Relaxed crystal structures

Mg2NiF6 (P42/mnm), relaxed in r2SCAN:
{"group": "P4_2/mnm", "cell": {"a": 4.633, "c": 9.159}, "sites": [["Ni", "2a", 0, 0, 0], ["Mg", "4e", 0, 0, 0.3331], ["F", "4f", 0.3047, 0.3047, 0], ["F", "8j", 0.3021, 0.3021, 0.3317]]}

Mg2PdF6 (P42/mnm), relaxed in r2SCAN:
{"group": "P4_2/mnm", "cell": {"a": 4.764, "c": 9.45}, "sites": [["Pd", "2a", 0, 0, 0], ["Mg", "4e", 0, 0, 0.3325], ["F", "4f", 0.3186, 0.3186, 0], ["F", "8j", 0.2954, 0.2954, 0.3204]]}

Mg2GaF7 (P42/mnm), relaxed in r2SCAN:
{"group": "P4_2/mnm", "cell": {"a": 4.646, "c": 20.915}, "sites": [["Mg", "4e", 0, 0, 0.1372], ["Mg", "4e", 0, 0, 0.2844], ["Ga", "4e", 0, 0, 0.4304], ["F", "4f", 0.3133, 0.3133, 0], ["F", "8j", 0.3051, 0.3051, 0.1412], ["F", "8j", 0.3034, 0.3034, 0.287], ["F", "8j", 0.2789, 0.2789, 0.4234]]}

Mg3Rh2F12 (P-421m), relaxed in r2SCAN:
{"group": "P-42_1m", "cell": {"a": 4.667, "c": 18.114}, "sites": [["Rh", "2c", 0, 0.5, 0.0386], ["Rh", "2c", 0, 0.5, 0.2072], ["Mg", "2c", 0, 0.5, 0.3771], ["Mg", "2c", 0, 0.5, 0.5436], ["Mg", "2c", 0, 0.5, 0.7144], ["F", "4e", 0.3002, 0.8002, 0.0432], ["F", "4e", 0.2965, 0.7965, 0.2102], ["F", "4e", 0.3035, 0.8035, 0.3734], ["F", "4e", 0.3028, 0.8028, 0.5408], ["F", "4e", 0.3038, 0.8038, 0.707], ["F", "4e", 0.3081, 0.8081, 0.8763]]}

Mg3Cr2F12 (P-421m), relaxed in r2SCAN:
{"group": "P-42_1m", "cell": {"a": 4.652, "c": 17.812}, "sites": [["Cr", "2c", 0, 0.5, 0.0375], ["Cr", "2c", 0, 0.5, 0.2034], ["Mg", "2c", 0, 0.5, 0.3743], ["Mg", "2c", 0, 0.5, 0.544], ["Mg", "2c", 0, 0.5, 0.7177], ["F", "4e", 0.2902, 0.7902, 0.0363], ["F", "4e", 0.2844, 0.7844, 0.2096], ["F", "4e", 0.3035, 0.8035, 0.3715], ["F", "4e", 0.3029, 0.8029, 0.5419], ["F", "4e", 0.3058, 0.8058, 0.7126], ["F", "4e", 0.3146, 0.8146, 0.879]]}

Mg3Co2F12 (P-421m), relaxed in r2SCAN:
{"group": "P-42_1m", "cell": {"a": 4.629, "c": 18.126}, "sites": [["Co", "2c", 0, 0.5, 0.0414], ["Co", "2c", 0, 0.5, 0.2047], ["Mg", "2c", 0, 0.5, 0.375], ["Mg", "2c", 0, 0.5, 0.5426], ["Mg", "2c", 0, 0.5, 0.7123], ["F", "4e", 0.2799, 0.7799, 0.0343], ["F", "4e", 0.2778, 0.7778, 0.2144], ["F", "4e", 0.3033, 0.8033, 0.3737], ["F", "4e", 0.3029, 0.8029, 0.5416], ["F", "4e", 0.302, 0.802, 0.709], ["F", "4e", 0.3107, 0.8107, 0.8769]]}

Mg3Mo2F12 (P-421m), relaxed in r2SCAN:
{"group": "P-42_1m", "cell": {"a": 4.72, "c": 18.978}, "sites": [["Mo", "2c", 0, 0.5, 0.0437], ["Mo", "2c", 0, 0.5, 0.2156], ["Mg", "2c", 0, 0.5, 0.383], ["Mg", "2c", 0, 0.5, 0.541], ["Mg", "2c", 0, 0.5, 0.7023], ["F", "4e", 0.3046, 0.8046, 0.0395], ["F", "4e", 0.301, 0.801, 0.2249], ["F", "4e", 0.3034, 0.8034, 0.3802], ["F", "4e", 0.303, 0.803, 0.5388], ["F", "4e", 0.3038, 0.8038, 0.6966], ["F", "4e", 0.3114, 0.8114, 0.8699]]}

Mg3Cr2F12 (P21/c), relaxed in r2SCAN:
{"group": "P2_1/c", "cell": {"a": 9.28, "b": 4.638, "c": 10.236, "beta": 117.98}, "sites": [["Cr", "4e", 0.1617, -0.0025, 0.3254], ["Mg", "4e", 0.3271, 0.0086, 0.6614], ["Mg", "2b", 0.5, 0, 0], ["F", "4e", 0.1573, 0.3109, 0.985], ["F", "4e", 0.3223, 0.2804, 0.3333], ["F", "4e", 0.4833, 0.3147, 0.6665], ["F", "4e", 0.6569, 0.2982, 0.0087], ["F", "4e", 0.8066, 0.2876, 0.3159], ["F", "4e", 0.9924, 0.2778, 0.6775]]}

Mg3Cr2F12 (P21212), relaxed in r2SCAN:
{"group": "P2_12_12", "cell": {"a": 5.026, "b": 4.557, "c": 16.633}, "sites": [["Cr", "2a", 0, 0, 0.9624], ["Cr", "2b", 0, 0.5, 0.8009], ["Mg", "2a", 0, 0, 0.2975], ["Mg", "2a", 0, 0, 0.6348], ["Mg", "2b", 0, 0.5, 0.4679], ["F", "4c", 0.1872, 0.7488, 0.0368], ["F", "4c", 0.3551, 0.2563, 0.1204], ["F", "4c", 0.813, 0.2165, 0.2126], ["F", "4c", 0.3395, 0.2321, 0.287], ["F", "4c", 0.1663, 0.7316, 0.3775], ["F", "4c", 0.3328, 0.2691, 0.4548]]}
